Relaxed surfaces of CsTa3O8 (R-3m)

Miller indices refer to the conventional cell with roughly a = 7.5 Å, c = 67.8 Å. A slab's termination, or an adsorbate's site, needn't be the most stable one. Unless it was free, the lattice is the bulk crystal's, which may come from another functional.

A (0001) slab (6 Cs, 48 O and 18 Ta atoms), relaxed in r2SCAN with the first 44 atoms held:
72
Lattice="7.4309 0 0 -3.7154 6.4353 0 0 0 37.7671" pbc="T T F"
Cs 0 0 12.666
O 3.715 0.553 12.673
O 2.337 2.941 12.673
O 5.094 2.941 12.673
O 0 2.693 14.252
O -1.383 5.089 14.252
O 1.383 5.089 14.252
Ta 3.715 0 14.611
Ta -1.858 3.218 14.611
Ta 1.858 3.218 14.611
O 2.333 1.347 14.97
O 5.098 1.347 14.97
O 3.715 3.742 14.97
O -1.379 3.494 16.55
O 1.379 3.494 16.55
O 0 5.882 16.55
Cs 0 0 16.557
Ta 0 4.29 17.532
Cs 3.715 2.145 18.227
O 0 2.486 18.786
O -1.563 5.192 18.786
O 1.563 5.192 18.786
Ta 0 2.203 20.6
Ta -1.808 5.334 20.6
Ta 1.808 5.334 20.6
O -1.301 3.539 20.945
O 1.301 3.539 20.945
O 0 5.793 20.945
O 1.421 0.821 21.032
O 6.01 0.821 21.032
O 3.715 4.794 21.032
O 3.715 0.622 23.004
O 2.396 2.907 23.004
O 5.035 2.907 23.004
O 0 1.656 23.203
O -2.282 5.608 23.203
O 2.282 5.608 23.203
Ta 1.901 1.098 23.328
Ta 5.529 1.098 23.328
Ta 3.715 4.24 23.328
Cs 0 4.29 25.003
O 2.27 1.311 25.184
O 5.161 1.311 25.184
O 3.715 3.814 25.184
O 3.715 0.591 8.025
O 2.37 2.922 8.025
O 5.061 2.922 8.025
O 0 1.542 8.444
O -2.38 5.664 8.444
O 2.38 5.664 8.444
Ta 1.916 1.106 8.6
Ta 5.515 1.106 8.6
Ta 3.715 4.223 8.6
O 2.264 1.307 10.385
O 5.167 1.307 10.385
O 3.715 3.821 10.385
Cs 0 4.29 10.456
Ta 3.715 2.145 11.668
Ta 3.715 2.145 26.196
O 3.715 0.499 27.429
O 2.29 2.968 27.429
O 5.141 2.968 27.429
Cs 0 0 27.749
Ta 3.715 0.067 29.22
Ta 1.916 3.184 29.22
Ta 5.515 3.184 29.22
O 0 2.745 29.364
O -1.338 5.063 29.364
O 1.338 5.063 29.364
O 2.363 1.365 29.789
O 5.067 1.365 29.789
O 3.715 3.706 29.789

A (10-14) slab (12 Cs, 96 O and 36 Ta atoms), relaxed in r2SCAN with the first 52 atoms held:
144
Lattice="7.4309 0 0 0 24.8848 0 0 0 28.5333" pbc="T T F"
Ta 0 7.069 12.191
Ta 1.908 10.008 12.277
Ta 5.523 10.008 12.277
Ta 3.715 19.49 12.253
O 1.445 2.816 12.411
O 5.986 2.816 12.411
O 0 5.181 12.431
O 2.333 16.137 12.634
O 5.098 16.137 12.634
O 3.715 0.837 12.77
Cs 3.715 5.515 12.816
O 3.715 9.842 12.827
Ta 3.715 23.09 13.154
Ta 1.814 1.147 13.251
Ta 5.617 1.147 13.251
O 2.337 18.843 13.339
O 5.094 18.843 13.339
O 1.434 7.659 13.432
O 5.997 7.659 13.432
O 3.715 21.29 13.514
O 0 17.274 13.651
O 0 1.007 13.809
Cs 0 20.883 14.027
O 1.421 10.265 14.231
O 6.01 10.265 14.231
Ta 1.858 17.118 14.267
Ta 5.573 17.118 14.267
O 2.294 23.972 14.303
O 5.137 23.972 14.303
Cs 3.715 13.354 14.507
O 3.715 8.345 14.724
O 3.715 16.962 14.882
O 0 12.947 15.019
O 2.282 1.694 15.101
O 5.149 1.694 15.101
O 1.379 15.394 15.195
O 6.052 15.394 15.195
Ta 1.901 8.205 15.282
Ta 5.529 8.205 15.282
Ta 0 11.147 15.379
Cs 0 3.838 15.717
O 0 24.395 15.706
O 0 8.515 15.763
O 1.383 18.1 15.899
O 6.048 18.1 15.899
O 3.715 4.172 16.102
O 2.27 6.536 16.122
O 5.161 6.536 16.122
Ta 3.715 2.283 16.342
Ta 0 14.747 16.28
Ta 1.808 24.229 16.256
Ta 5.623 24.229 16.256
O 2.524 16.079 7.062
O 0.061 6.057 8.381
O 2.448 7.818 8.462
O 5.134 7.781 8.458
Ta 3.064 15.308 8.537
Cs 0.747 11.314 8.634
O 3.198 13.363 8.568
O 4.11 10.815 8.902
O 3.747 5.56 9.117
Ta 5.686 6.076 9.171
Ta 1.833 6.151 9.205
O 6.004 13.17 9.177
Ta 3.832 9.017 9.302
O 3.714 22.097 9.347
O 4.549 16.065 9.437
O 6.072 23.844 9.448
O 1.374 23.841 9.453
Cs 3.725 1.933 9.832
Ta 4.483 12.653 9.859
O 0.038 1.927 9.957
O 6.07 4.31 10.016
O 2.019 15.742 10.031
O 1.409 4.384 10.09
O 0 21.606 10.065
Ta 1.944 22.071 10.199
Ta 5.477 22.08 10.191
Ta 0.009 0.064 10.281
O 2.425 9.32 10.548
Cs 0.012 18.227 10.574
O 6.066 6.801 10.8
O 1.447 6.911 10.832
O 4.969 8.961 10.789
O 2.32 20.399 11.032
O 5.116 20.419 11.047
Ta 0.023 3.574 11.139
O 4.031 14.015 11.139
O 3.717 17.956 11.144
Ta 3.711 16.034 11.304
O 5.424 11.627 11.44
O 1.288 0.202 11.703
O 6.155 0.211 11.694
O 1.758 11.695 11.765
O 2.341 22.891 11.811
O 5.058 22.918 11.79
O 7.405 9.279 11.89
Cs 0.048 14.241 11.957
O 3.69 0.074 16.643
Cs 3.763 19.996 16.576
O 1.343 11.319 16.743
O 6.057 11.345 16.723
O 2.439 9.141 16.84
O 5.004 9.151 16.83
O 5.473 22.542 16.769
O 1.708 22.61 17.093
Ta 7.426 18.203 17.229
Ta 3.739 5.778 17.395
O 0.002 16.281 17.389
O 0.315 20.222 17.394
O 1.401 13.818 17.487
O 6.035 13.838 17.502
O 1.253 0.391 17.745
O 5.162 2.442 17.701
O 2.35 2.551 17.733
O 6.14 0.032 17.985
Cs 3.728 16.01 17.959
Ta 3.725 9.288 18.252
Ta 1.761 12.156 18.342
Ta 5.66 12.166 18.335
O 5.124 4.968 18.443
O 2.355 5.042 18.517
O 3.716 12.631 18.468
O 5.735 18.495 18.503
O 3.753 7.425 18.577
Cs 0.009 7.419 18.701
Ta 0.767 21.584 18.674
O 2.357 10.393 19.085
O 5.089 10.396 19.08
O 0.833 18.172 19.097
Ta 0.117 0.335 19.232
O 7.43 12.14 19.186
Ta 5.549 3.201 19.328
Ta 1.97 3.277 19.362
O 0.032 3.792 19.417
O 2.289 21.067 19.357
O 0.395 23.422 19.631
Cs 4.463 22.923 19.899
Ta 6.78 18.929 19.996
O 6.913 20.874 19.965
O 6.163 1.535 20.072
O 1.419 1.571 20.075
O 3.776 3.295 20.152
O 6.24 18.158 21.471
